Relaxed structures from a DFT study of COOH adsorbed on Al-terminated Al3Ta(110)

They can include metastable forms and reference structures, such as a clean host or a free molecule. Learned potentials proposed many of the starting structures, and made any amorphous part.

A slab (Al66CHO2Ta18), relaxed in rev-vdW-DF2 with the first 48 atoms held:
88
Lattice="10.8783 0 0 -2.7196 12.8247 0 0 0 25" pbc="T T F"
Al 1.36 2.138 6
Al 4.079 2.138 6
Al 6.799 2.138 6
Al 9.518 2.138 6
Al -1.36 6.412 6
Al 1.36 6.412 6
Al 4.079 6.412 6
Al 6.799 6.412 6
Al -1.36 10.687 6
Al 1.36 10.687 6
Al 4.079 10.687 6
Al 6.799 10.687 6
Al 0 0 7.36
Ta 2.72 0 7.36
Al 5.439 0 7.36
Ta 8.159 0 7.36
Ta 0 4.275 7.36
Al 2.72 4.275 7.36
Ta 5.439 4.275 7.36
Al 8.159 4.275 7.36
Al 0 8.55 7.36
Ta 2.72 8.55 7.36
Al 5.439 8.55 7.36
Ta 8.159 8.55 7.36
Al 1.36 2.138 8.72
Al 4.079 2.138 8.72
Al 6.799 2.138 8.72
Al 9.518 2.138 8.72
Al -1.36 6.412 8.72
Al 1.36 6.412 8.72
Al 4.079 6.412 8.72
Al 6.799 6.412 8.72
Al -1.36 10.687 8.72
Al 1.36 10.687 8.72
Al 4.079 10.687 8.72
Al 6.799 10.687 8.72
Ta 0 0 10.079
Al 2.72 0 10.079
Ta 5.439 0 10.079
Al 8.159 0 10.079
Al 0 4.275 10.079
Ta 2.72 4.275 10.079
Al 5.439 4.275 10.079
Ta 8.159 4.275 10.079
Ta 0 8.55 10.079
Al 2.72 8.55 10.079
Ta 5.439 8.55 10.079
Al 8.159 8.55 10.079
Al 1.359 2.142 11.41
Al 4.08 2.135 11.414
Al 6.798 2.134 11.415
Al 9.52 2.14 11.412
Al -1.36 6.409 11.41
Al 1.359 6.419 11.414
Al 4.082 6.417 11.415
Al 6.798 6.408 11.412
Al -1.358 10.69 11.41
Al 1.363 10.688 11.432
Al 4.079 10.688 11.425
Al 6.796 10.689 11.407
Ta 2.71 0 12.775
Ta -0.001 4.277 12.789
Ta 5.442 4.265 12.797
Ta 8.156 8.541 12.783
Ta 2.726 8.57 12.762
Ta 5.446 12.819 12.78
Al 0.001 0.004 12.99
Al 2.719 4.279 13.008
Al 8.16 4.268 13.001
Al 0.003 8.565 13.02
Al 5.436 8.564 13.017
Al 2.719 12.771 12.977
Al 1.363 2.131 14.044
Al 4.076 2.119 14.048
Al 9.52 2.13 14.047
Al -1.352 6.414 14.046
Al 1.372 6.433 14.05
Al 6.792 6.41 14.047
Al -1.38 10.7 14.042
Al 6.819 10.702 14.038
Al 6.8 2.119 14.052
Al 4.066 6.431 14.051
Al 1.3 10.682 14.183
Al 4.127 10.68 14.166
C 2.24 10.875 16.011
O 3.516 10.855 15.996
O 1.667 11.047 17.197
H 2.374 11.124 17.881

A slab (Al66CHO2Ta18), relaxed in rev-vdW-DF2 with the first 48 atoms held:
88
Lattice="10.8783 0 0 -2.7196 12.8247 0 0 0 25" pbc="T T F"
Al 1.36 2.138 6
Al 4.079 2.138 6
Al 6.799 2.138 6
Al 9.518 2.138 6
Al -1.36 6.412 6
Al 1.36 6.412 6
Al 4.079 6.412 6
Al 6.799 6.412 6
Al -1.36 10.687 6
Al 1.36 10.687 6
Al 4.079 10.687 6
Al 6.799 10.687 6
Al 0 0 7.36
Ta 2.72 0 7.36
Al 5.439 0 7.36
Ta 8.159 0 7.36
Ta 0 4.275 7.36
Al 2.72 4.275 7.36
Ta 5.439 4.275 7.36
Al 8.159 4.275 7.36
Al 0 8.55 7.36
Ta 2.72 8.55 7.36
Al 5.439 8.55 7.36
Ta 8.159 8.55 7.36
Al 1.36 2.138 8.72
Al 4.079 2.138 8.72
Al 6.799 2.138 8.72
Al 9.518 2.138 8.72
Al -1.36 6.412 8.72
Al 1.36 6.412 8.72
Al 4.079 6.412 8.72
Al 6.799 6.412 8.72
Al -1.36 10.687 8.72
Al 1.36 10.687 8.72
Al 4.079 10.687 8.72
Al 6.799 10.687 8.72
Ta 0 0 10.079
Al 2.72 0 10.079
Ta 5.439 0 10.079
Al 8.159 0 10.079
Al 0 4.275 10.079
Ta 2.72 4.275 10.079
Al 5.439 4.275 10.079
Ta 8.159 4.275 10.079
Ta 0 8.55 10.079
Al 2.72 8.55 10.079
Ta 5.439 8.55 10.079
Al 8.159 8.55 10.079
Al 1.357 2.139 11.407
Al 4.081 2.141 11.414
Al 6.802 2.138 11.429
Al 9.518 2.139 11.43
Al -1.36 6.409 11.415
Al 1.362 6.414 11.412
Al 4.078 6.417 11.409
Al 6.799 6.41 11.413
Al -1.361 10.683 11.412
Al 1.359 10.684 11.41
Al 4.079 10.694 11.414
Al 6.802 10.692 11.415
Ta 8.165 0.019 12.762
Ta 0.007 4.268 12.779
Ta 5.429 4.279 12.776
Ta 8.161 8.539 12.798
Ta 2.718 8.552 12.788
Ta -0.003 12.815 12.783
Al -0.002 0.014 13.018
Al 5.442 0.012 13.016
Al 8.159 4.225 12.971
Al 2.721 4.278 12.991
Al 0.001 8.542 13.001
Al 5.439 8.555 13.007
Al 4.062 2.149 14.047
Al 1.381 2.153 14.04
Al 1.361 6.404 14.048
Al 4.08 6.408 14.044
Al 6.796 6.396 14.047
Al -1.366 10.684 14.047
Al 1.367 10.688 14.046
Al -1.357 6.393 14.054
Al 4.093 10.708 14.05
Al 6.786 10.705 14.052
Al 6.748 2.129 14.167
Al 9.566 2.127 14.181
O 8.949 2.345 15.99
C 7.681 2.421 15.987
H 6.19 2.807 17.069
O 7.16 2.74 17.175

A slab (Al66CHO2Ta18), relaxed in rev-vdW-DF2 with the first 48 atoms held:
88
Lattice="10.8783 0 0 -2.7196 12.8247 0 0 0 25" pbc="T T F"
Al 1.36 2.138 6
Al 4.079 2.138 6
Al 6.799 2.138 6
Al 9.518 2.138 6
Al -1.36 6.412 6
Al 1.36 6.412 6
Al 4.079 6.412 6
Al 6.799 6.412 6
Al -1.36 10.687 6
Al 1.36 10.687 6
Al 4.079 10.687 6
Al 6.799 10.687 6
Al 0 0 7.36
Ta 2.72 0 7.36
Al 5.439 0 7.36
Ta 8.159 0 7.36
Ta 0 4.275 7.36
Al 2.72 4.275 7.36
Ta 5.439 4.275 7.36
Al 8.159 4.275 7.36
Al 0 8.55 7.36
Ta 2.72 8.55 7.36
Al 5.439 8.55 7.36
Ta 8.159 8.55 7.36
Al 1.36 2.138 8.72
Al 4.079 2.138 8.72
Al 6.799 2.138 8.72
Al 9.518 2.138 8.72
Al -1.36 6.412 8.72
Al 1.36 6.412 8.72
Al 4.079 6.412 8.72
Al 6.799 6.412 8.72
Al -1.36 10.687 8.72
Al 1.36 10.687 8.72
Al 4.079 10.687 8.72
Al 6.799 10.687 8.72
Ta 0 0 10.079
Al 2.72 0 10.079
Ta 5.439 0 10.079
Al 8.159 0 10.079
Al 0 4.275 10.079
Ta 2.72 4.275 10.079
Al 5.439 4.275 10.079
Ta 8.159 4.275 10.079
Ta 0 8.55 10.079
Al 2.72 8.55 10.079
Ta 5.439 8.55 10.079
Al 8.159 8.55 10.079
Al 1.359 2.137 11.415
Al 4.083 2.138 11.415
Al 6.796 2.137 11.417
Al 9.52 2.136 11.417
Al 1.368 6.413 11.422
Al 4.093 6.41 11.426
Al 6.785 6.413 11.427
Al 9.511 6.414 11.422
Al -1.357 10.691 11.406
Al 1.356 10.688 11.405
Al 4.076 10.698 11.406
Al 6.806 10.701 11.407
Ta -0.002 4.264 12.783
Ta 2.718 8.567 12.767
Ta 8.164 8.57 12.767
Ta 0.001 12.813 12.775
Ta 5.439 12.807 12.783
Ta 5.44 4.283 12.902
Al 5.441 8.627 12.884
Al 2.701 4.255 13.031
Al 8.178 4.256 13.028
Al 0 8.552 13.002
Al -2.717 12.818 13.006
Al 2.718 12.786 12.978
Al 4.064 2.053 14.047
Al -1.359 10.686 14.043
Al 1.357 10.684 14.043
Al 1.355 2.121 14.059
Al 6.814 2.051 14.051
Al 9.525 2.119 14.06
Al -1.326 6.42 14.065
Al 1.327 6.42 14.064
Al 3.969 6.562 14.068
Al 6.912 6.564 14.067
Al 4.074 10.687 14.061
Al 6.812 10.689 14.062
C 5.438 4.924 14.996
O 5.442 6.298 15.298
H 5.435 3.315 15.95
O 5.434 4.284 16.163

A slab (Al66CHO2Ta18), relaxed in rev-vdW-DF2 with the first 48 atoms held:
88
Lattice="10.8783 0 0 -2.7196 12.8247 0 0 0 25" pbc="T T F"
Al 1.36 2.138 6
Al 4.079 2.138 6
Al 6.799 2.138 6
Al 9.518 2.138 6
Al -1.36 6.412 6
Al 1.36 6.412 6
Al 4.079 6.412 6
Al 6.799 6.412 6
Al -1.36 10.687 6
Al 1.36 10.687 6
Al 4.079 10.687 6
Al 6.799 10.687 6
Al 0 0 7.36
Ta 2.72 0 7.36
Al 5.439 0 7.36
Ta 8.159 0 7.36
Ta 0 4.275 7.36
Al 2.72 4.275 7.36
Ta 5.439 4.275 7.36
Al 8.159 4.275 7.36
Al 0 8.55 7.36
Ta 2.72 8.55 7.36
Al 5.439 8.55 7.36
Ta 8.159 8.55 7.36
Al 1.36 2.138 8.72
Al 4.079 2.138 8.72
Al 6.799 2.138 8.72
Al 9.518 2.138 8.72
Al -1.36 6.412 8.72
Al 1.36 6.412 8.72
Al 4.079 6.412 8.72
Al 6.799 6.412 8.72
Al -1.36 10.687 8.72
Al 1.36 10.687 8.72
Al 4.079 10.687 8.72
Al 6.799 10.687 8.72
Ta 0 0 10.079
Al 2.72 0 10.079
Ta 5.439 0 10.079
Al 8.159 0 10.079
Al 0 4.275 10.079
Ta 2.72 4.275 10.079
Al 5.439 4.275 10.079
Ta 8.159 4.275 10.079
Ta 0 8.55 10.079
Al 2.72 8.55 10.079
Ta 5.439 8.55 10.079
Al 8.159 8.55 10.079
Al 1.358 2.132 11.412
Al 4.079 2.128 11.414
Al 6.798 2.138 11.414
Al 9.516 2.142 11.414
Al -1.36 6.407 11.412
Al 1.358 6.412 11.416
Al 4.082 6.41 11.411
Al 6.798 6.407 11.408
Al -1.356 10.692 11.371
Al 1.359 10.695 11.443
Al 4.075 10.681 11.406
Al 6.801 10.688 11.413
Ta 8.156 0.007 12.776
Ta -0.006 4.278 12.784
Ta 5.436 4.275 12.783
Ta 2.734 8.543 12.787
Ta 8.156 8.535 12.776
Ta -0.015 12.803 12.931
Al 10.847 0.047 13.004
Al 2.714 4.3 13.004
Al 8.154 4.281 13.004
Al 5.447 8.539 12.999
Al 0.012 8.564 13.014
Al 2.728 12.797 12.981
Al 4.076 2.179 14.048
Al -1.457 10.638 13.953
Al 4.128 10.669 14.031
Al 6.775 10.687 14.049
Al 6.793 2.141 14.053
Al 1.336 2.193 14.053
Al 9.495 2.156 14.057
Al -1.357 6.415 14.052
Al 1.356 6.419 14.058
Al 4.079 6.415 14.051
Al 6.796 6.407 14.05
Al 1.48 10.605 14.132
C 0.119 12.393 15.145
O 0.886 11.469 15.684
O 2.147 0.255 16.1
H -0.356 12.68 16.974
